Relaxed structures: I41/a CaMoO4(112) on P21/c LaVO4(001)

1 cell of CaMoO4(112) on 1 of LaVO4(001), with [11-1] along [100]; the film is strained by −0.6% and −1.5% in the plane and +1.2% along its normal. The learned potential PET-MAD placed the film on the substrate, for up to three pairs of terminations. DFT then relaxed up to 6 Å on each side of the interface, with the rest of the substrate held and the rest of the film rigid, and the same atoms of each slab alone.

The interface (12 Ca, 12 La, 12 Mo, 96 O and 12 V atoms), relaxed in r2SCAN+rVV10:
144
Lattice="6.707 0 0 0 7.2579 0 0 0 53.76" pbc="T T F"
O 3.799 4.621 7.136
O 3.355 1.456 7.729
O 1.444 6.176 7.807
V 2.485 4.872 8.172
O 1.301 3.582 8.359
La 5.758 4.83 8.547
O 5.638 7.222 8.587
La 1.194 1.166 8.896
V 4.459 1.186 8.931
O 5.48 2.527 9.328
O 3.42 5.187 9.59
O 3.435 0.877 10.272
O 1.069 6.583 10.551
O 0.88 2.116 11.131
O 5.733 4.795 11.078
V 6.675 6.089 11.727
La 3.283 6.136 11.82
O 5.528 0.034 12.142
O 3.135 3.654 12.061
La 5.341 2.502 12.219
V 1.964 2.448 12.404
O 1.052 5.652 12.946
O 2.899 1.128 12.97
O 0.87 2.857 13.63
O 5.294 4.401 13.85
O 5.112 1.606 14.534
O 3.265 6.13 14.51
V 4.216 4.827 15.092
La 0.826 4.766 15.253
O 0.661 7.24 15.396
O 3.056 3.611 15.474
La 2.89 1.137 15.617
V 6.207 1.198 15.777
O 5.312 5.235 16.335
O 0.452 2.501 16.359
O 5.13 0.772 17.02
O 2.847 6.486 17.239
O 2.665 2.023 17.924
O 0.817 4.757 17.899
V 1.769 6.06 18.481
La 5.086 6.121 18.642
O 4.921 3.647 18.785
O 0.608 0.018 18.863
La 0.443 2.492 19.006
V 3.76 2.431 19.167
O 4.712 1.128 19.749
O 2.865 5.652 19.725
O 2.682 2.857 20.409
O 0.4 4.401 20.629
O 0.217 1.606 21.313
O 5.077 6.13 21.289
V 6.033 4.823 21.864
La 2.676 4.787 22.047
O 2.409 0 22.118
O 4.886 3.594 22.252
La 4.67 1.103 22.421
V 1.273 1.197 22.566
O 0.445 5.218 23.091
O 2.249 2.479 23.206
O 0.148 0.73 23.751
O 4.391 6.228 23.811
O 4.487 1.685 24.844
O 2.466 4.683 25.024
V 3.454 6.083 25.238
O 6.529 3.55 25.391
La 0.061 6.056 25.36
O 2.249 0.045 25.515
La 2.174 2.41 25.748
V 5.516 2.351 26.05
O 4.611 5.976 26.412
O 0.003 1.306 26.766
O 4.305 2.893 27.126
O 0.434 5.177 27.574
O 3.088 5.225 28.622
O 2.782 0.88 28.814
O 5.388 6.925 28.808
Ca 0.438 1.097 29.285
Mo 0.484 4.834 29.279
Mo 3.741 6.692 29.323
Ca 3.717 3.069 29.353
O 1.37 3.274 29.352
O 5.598 4.386 29.917
O 1.082 6.279 30.152
O 5.119 1.604 30.62
O 3.763 6.427 31.105
O 1.178 1.584 31.567
O 3.367 3.372 31.703
O 0.78 4.428 32.094
Mo 5.082 1.219 32.36
Mo 1.783 3.005 32.428
Ca 5.118 4.856 32.37
Ca 1.766 6.647 32.414
O 6.089 7.043 32.625
O 3.492 0.934 33.113
O 5.748 2.632 33.2
O 3.081 5.137 33.727
O 1.757 2.687 34.18
O 5.824 5.218 34.697
O 1.367 6.946 34.813
O 5.463 0.79 35.272
Ca 3.099 1.19 35.516
Ca 6.445 3 35.513
Mo 3.066 4.823 35.487
Mo 6.479 6.626 35.545
O 4.081 3.402 35.765
O 1.47 4.503 36.216
O 3.717 6.232 36.336
O 1.081 1.508 36.851
O 6.465 6.316 37.304
O 3.824 1.589 37.821
O 6.075 3.317 37.937
O 3.464 4.419 38.396
Mo 1.066 1.194 38.61
Ca 1.1 4.819 38.64
Ca 4.446 6.629 38.637
Mo 4.48 2.997 38.669
O 2.082 7.031 38.889
O 6.178 0.874 39.34
O 1.717 2.603 39.46
O 5.789 5.137 39.975
O 4.465 2.687 40.428
O 1.82 5.188 40.948
O 4.053 6.92 41.061
O 1.46 0.786 41.566
Mo 5.795 4.806 41.718
Ca 5.777 1.202 41.786
Ca 2.447 2.961 41.803
Mo 2.466 6.603 41.798
O 0.089 3.382 42.014
O 4.22 4.443 42.457
O 6.389 6.255 42.549
O 3.781 1.417 43.141
O 2.442 6.192 43.533
O 6.462 1.572 44.116
O 2.063 3.418 44.22
Ca 0.356 6.725 44.726
O 6.226 4.538 44.757
Ca 3.935 4.707 44.763
Mo 3.776 1.108 44.918
Mo 0.471 3.016 44.943
O 4.755 6.907 45.314
O 2.159 0.745 45.499
O 4.333 2.563 45.722
O 0.656 2.808 46.611

The strained slab of I41/a CaMoO4(112) alone (12 Ca, 12 Mo and 48 O atoms), relaxed in r2SCAN+rVV10:
72
Lattice="6.707 0 0 0 7.2579 0 0 0 33.6" pbc="T T F"
O 0.205 5.006 7.279
O 3.225 5.265 8.171
O 5.415 7.062 8.392
O 2.821 0.912 8.581
Mo 0.39 4.807 8.95
Mo 3.799 6.71 8.979
Ca 0.507 1.097 9.143
Ca 3.634 3.112 9.111
O 1.346 3.287 9.144
O 5.504 4.397 9.669
O 1.1 6.257 9.777
O 5.118 1.619 10.347
O 3.793 6.398 10.755
O 1.167 1.561 11.329
O 3.347 3.368 11.423
O 0.77 4.437 11.857
Mo 5.095 1.212 12.082
Ca 5.118 4.85 12.079
Ca 1.786 6.617 12.093
Mo 1.767 3.01 12.157
O 6.1 7.031 12.326
O 3.505 0.903 12.819
O 5.748 2.627 12.932
O 3.098 5.134 13.449
O 1.774 2.685 13.902
O 5.841 5.215 14.419
O 1.384 6.944 14.535
O 5.48 0.788 14.993
Ca 3.116 1.188 15.238
Ca 6.462 2.997 15.235
Mo 3.083 4.82 15.208
Mo 6.496 6.624 15.266
O 4.098 3.4 15.486
O 1.487 4.501 15.937
O 3.734 6.229 16.058
O 1.099 1.505 16.573
O 6.482 6.314 17.025
O 3.842 1.586 17.543
O 6.092 3.315 17.659
O 3.481 4.417 18.117
Mo 1.083 1.191 18.332
Mo 4.497 2.995 18.39
Ca 1.117 4.817 18.362
Ca 4.463 6.626 18.359
O 2.099 7.029 18.61
O 6.195 0.872 19.061
O 1.735 2.6 19.181
O 5.806 5.134 19.697
O 4.482 2.685 20.149
O 1.837 5.185 20.669
O 4.07 6.918 20.782
O 1.477 0.784 21.287
Mo 5.812 4.804 21.439
Ca 5.795 1.199 21.508
Ca 2.464 2.958 21.524
Mo 2.483 6.601 21.52
O 0.106 3.379 21.735
O 4.237 4.441 22.179
O 6.406 6.252 22.271
O 3.798 1.415 22.863
O 2.46 6.189 23.255
O 6.479 1.569 23.837
O 2.08 3.416 23.941
Ca 0.373 6.723 24.448
O 6.243 4.536 24.479
Ca 3.952 4.705 24.484
Mo 3.793 1.106 24.64
Mo 0.488 3.013 24.665
O 4.772 6.904 25.035
O 2.176 0.743 25.221
O 4.35 2.56 25.444
O 0.673 2.805 26.333
